Relaxed surfaces of LaSc3S8Ag4 (P3m1)

Miller indices refer to the conventional cell with roughly a = 7.8 Å, c = 6.7 Å. A slab's termination, or an adsorbate's site, needn't be the most stable one. Unless it was free, the lattice is the bulk crystal's, which may come from another functional.

A (01-11) slab (12 Ag, 3 La, 24 S and 9 Sc atoms), relaxed in r2SCAN with the first 16 atoms held:
48
Lattice="7.8505 0 0 3.9253 9.4888 0 0 0 28.0152" pbc="T T F"
S 2.168 2.777 12.563
S 5.682 2.777 12.563
La 7.851 4.531 12.57
Sc 3.925 4.631 12.697
S 5.804 6.528 12.927
S 9.897 6.528 12.927
Ag 7.851 8.164 13.157
Ag 3.925 8.328 13.221
S 3.925 0.596 14.686
S 7.851 0.528 14.956
Sc 1.977 2.213 15.051
Sc 5.873 2.213 15.051
S 3.925 4.035 15.31
S 7.851 3.988 15.4
Ag 5.951 5.807 15.452
Ag 9.75 5.807 15.452
S 6.097 7.71 7.832
S 9.604 7.71 7.832
La 3.925 9.421 7.839
S 2.078 1.87 8.051
S 5.773 1.87 8.051
Sc 7.851 9.445 8.313
Ag 7.851 3.19 8.924
Ag 3.925 3.301 9.017
S 7.851 5.44 9.917
S 3.925 5.386 10.211
Sc 5.886 7.075 10.238
Sc 9.815 7.075 10.238
Ag 1.899 1.387 10.544
Ag 5.951 1.387 10.544
S 3.925 8.878 10.605
S 7.851 8.908 10.697
S 5.66 7.475 17.237
S 10.041 7.475 17.237
La 7.851 9.234 17.343
Sc 3.925 9.432 17.481
Ag 3.925 4.819 17.627
S 1.886 1.752 17.654
S 5.964 1.752 17.654
Ag 7.851 3.545 18.065
Sc 5.846 6.811 19.618
Sc 9.855 6.811 19.618
S 7.851 5.323 19.698
Ag 2.07 0.692 19.926
Ag 5.781 0.692 19.926
S 3.925 5.243 19.991
S 3.925 8.712 20.078
S 7.851 8.541 20.308

A (11-20) slab (12 Ag, 3 La, 24 S and 9 Sc atoms), relaxed in r2SCAN with the first 24 atoms held:
48
Lattice="6.6193 0 0 0 13.5975 0 0 0 27.5835" pbc="T T F"
S 5.266 1.252 11.624
S 1.525 12.416 11.745
Sc 0.037 3.391 11.815
Ag 2.831 7.895 11.766
Sc 0.037 10.19 11.844
Ag 2.831 1.097 11.892
S 1.525 5.617 11.913
S 5.266 8.051 12.035
La 6.495 0 13.792
S 1.525 2.363 13.792
Ag 2.991 4.533 13.792
S 5.413 4.533 13.792
Sc 0.037 6.816 13.792
S 1.493 9.065 13.792
S 5.266 11.094 13.792
Ag 2.831 11.404 13.792
S 5.266 8.051 15.549
Ag 2.831 1.097 15.691
S 1.525 5.617 15.671
Sc 0.037 10.19 15.74
Sc 0.037 3.391 15.769
Ag 2.831 7.895 15.818
S 1.525 12.416 15.838
S 5.266 1.252 15.96
S 1.145 5.264 7.651
S 5.604 1.05 7.752
Sc 6.592 3.249 8.324
Ag 3.74 1.831 9.076
Ag 2.793 4.643 9.351
La 0.078 6.877 9.814
S 1.462 2.148 9.948
S 5.42 11.377 9.936
Sc 6.455 13.532 9.886
S 5.151 4.375 9.993
S 1.524 9.128 9.955
Ag 3.175 10.841 10.532
Ag 3.175 10.841 17.052
S 1.462 2.148 17.636
S 5.151 4.375 17.591
S 1.524 9.128 17.628
S 5.42 11.377 17.648
Sc 6.455 13.532 17.697
La 0.078 6.877 17.769
Ag 2.793 4.643 18.232
Ag 3.74 1.831 18.507
Sc 6.592 3.249 19.26
S 5.604 1.05 19.831
S 1.145 5.264 19.933

A (01-11) slab (12 Ag, 3 La, 24 S and 9 Sc atoms), relaxed in r2SCAN with the first 16 atoms held:
48
Lattice="7.8505 0 0 3.9253 9.4888 0 0 0 28.4035" pbc="T T F"
S 7.851 5.467 12.563
S 3.925 5.4 12.833
Sc 5.902 7.085 12.928
Sc 9.799 7.085 12.928
S 7.851 8.907 13.187
Ag 1.899 1.189 13.329
Ag 5.951 1.189 13.329
S 3.925 8.859 13.277
S 2.168 2.777 15.182
S 5.682 2.777 15.182
La 7.851 4.531 15.19
Sc 3.925 4.631 15.316
S 5.804 6.528 15.547
S 9.897 6.528 15.547
Ag 7.851 8.164 15.777
Ag 3.925 8.328 15.841
S 7.851 0.988 7.834
S 3.925 0.808 8.126
S 3.925 4.255 8.217
S 7.851 4.256 8.242
Sc 1.993 2.461 8.441
Sc 5.857 2.461 8.441
Ag 5.886 5.609 9.173
Ag 9.815 5.609 9.173
S 6.084 7.672 10.447
S 9.617 7.672 10.447
La 3.925 9.418 10.39
Sc 3.925 0.037 10.517
Ag 7.851 3.801 10.742
Ag 3.925 3.997 10.789
S 2.06 1.973 10.887
S 5.79 1.973 10.887
S 3.925 0.567 17.399
S 7.851 0.656 17.428
Sc 2.031 2.281 17.704
Sc 5.82 2.281 17.704
S 3.925 4.121 17.912
S 7.851 4.122 17.999
Ag 6.212 6.268 18.046
Ag 9.489 6.268 18.046
Sc 3.925 9.202 19.725
La 7.851 9.039 20.003
S 5.635 7.437 20.082
S 10.066 7.437 20.082
Ag 3.925 3.052 20.162
Ag 7.851 3.168 20.255
S 1.893 1.577 20.352
S 5.957 1.577 20.352

A (02-21) slab (16 Ag, 4 La, 32 S and 12 Sc atoms), relaxed in r2SCAN with the first 32 atoms held:
64
Lattice="7.8505 0 0 3.9253 14.8823 0 0 0 25.9622" pbc="T T F"
Ag 2.026 5.123 10.844
Ag 5.825 5.123 10.844
Ag 3.925 12.515 10.941
Ag 7.851 12.69 10.949
S 5.972 10.89 11.244
S 9.729 10.89 11.244
S 7.851 3.399 11.273
S 3.925 3.383 11.374
La 3.925 8.884 11.542
Sc 1.948 1.589 11.608
Sc 5.902 1.589 11.608
Sc 7.851 9.019 11.631
S 3.925 14.822 11.778
S 6.093 7.219 12.094
S 9.608 7.219 12.094
S 7.851 14.844 12.056
Ag 5.825 11.012 13.868
Ag 9.876 11.012 13.868
Ag 7.851 3.52 13.965
Ag 3.925 3.696 13.973
S 2.046 1.896 14.268
S 5.804 1.896 14.268
S 7.851 9.287 14.297
S 3.925 9.271 14.398
Sc 5.902 7.477 14.632
Sc 9.799 7.477 14.632
La 3.925 14.772 14.566
Sc 3.925 0.025 14.655
S 7.851 5.828 14.802
S 3.925 5.85 15.08
S 6.093 13.107 15.118
S 9.608 13.107 15.118
S 1.853 4.95 8.189
S 5.997 4.95 8.189
S 3.925 12.262 8.218
S 7.851 12.287 8.151
La 3.925 3.097 8.573
S 3.925 8.977 8.622
Ag 3.925 6.506 8.65
Ag 7.851 6.563 8.79
Sc 5.916 10.677 8.793
Sc 9.785 10.677 8.793
Ag 5.893 13.823 8.849
Ag 9.808 13.823 8.849
Sc 7.851 3.233 8.872
S 1.769 1.38 8.979
S 6.082 1.38 8.979
S 7.851 8.972 8.964
S 3.925 0.336 17.205
S 5.837 7.86 17.187
S 9.864 7.86 17.187
Ag 3.925 9.607 17.369
Ag 7.851 9.581 17.418
S 7.851 0.266 17.452
Ag 1.808 2.056 17.466
Ag 6.043 2.056 17.466
Sc 3.925 5.919 17.536
Sc 5.94 13.3 17.586
Sc 9.761 13.3 17.586
La 7.851 5.809 17.65
S 3.925 11.91 18.092
S 2.204 4.322 18.24
S 5.647 4.322 18.24
S 7.851 11.884 18.297

A (10-10) slab (8 Ag, 2 La, 16 S and 6 Sc atoms), relaxed in r2SCAN with the first 10 atoms held:
32
Lattice="6.6193 0 0 0 7.8505 0 0 0 28.2258" pbc="T T F"
Sc 0.037 1.977 12.393
Sc 0.037 5.873 12.393
S 5.266 3.925 13.297
Ag 2.991 0 13.534
S 5.413 0 13.534
Ag 2.831 3.925 13.607
S 1.525 1.879 14.619
S 1.525 5.972 14.619
Sc 0.037 0 15.817
La 6.495 3.925 15.8
S 1.382 2.193 7.844
S 1.382 5.658 7.844
La 0.132 0 8.926
Sc 0.316 3.925 9.244
Ag 3.028 2.208 9.597
Ag 3.028 5.642 9.597
S 5.318 2.107 10.302
S 5.318 5.744 10.302
S 1.492 0 11.423
S 1.548 3.925 11.441
Ag 2.851 2.404 16.695
Ag 2.851 5.447 16.695
S 5.19 1.741 17.083
S 5.19 6.11 17.083
S 1.372 0 18.169
S 1.433 3.925 18.332
Ag 3.685 0 18.899
Sc 6.425 1.866 19.234
Sc 6.425 5.984 19.234
Ag 3.629 3.925 19.252
S 5.633 3.925 20.486
S 5.473 0 20.553
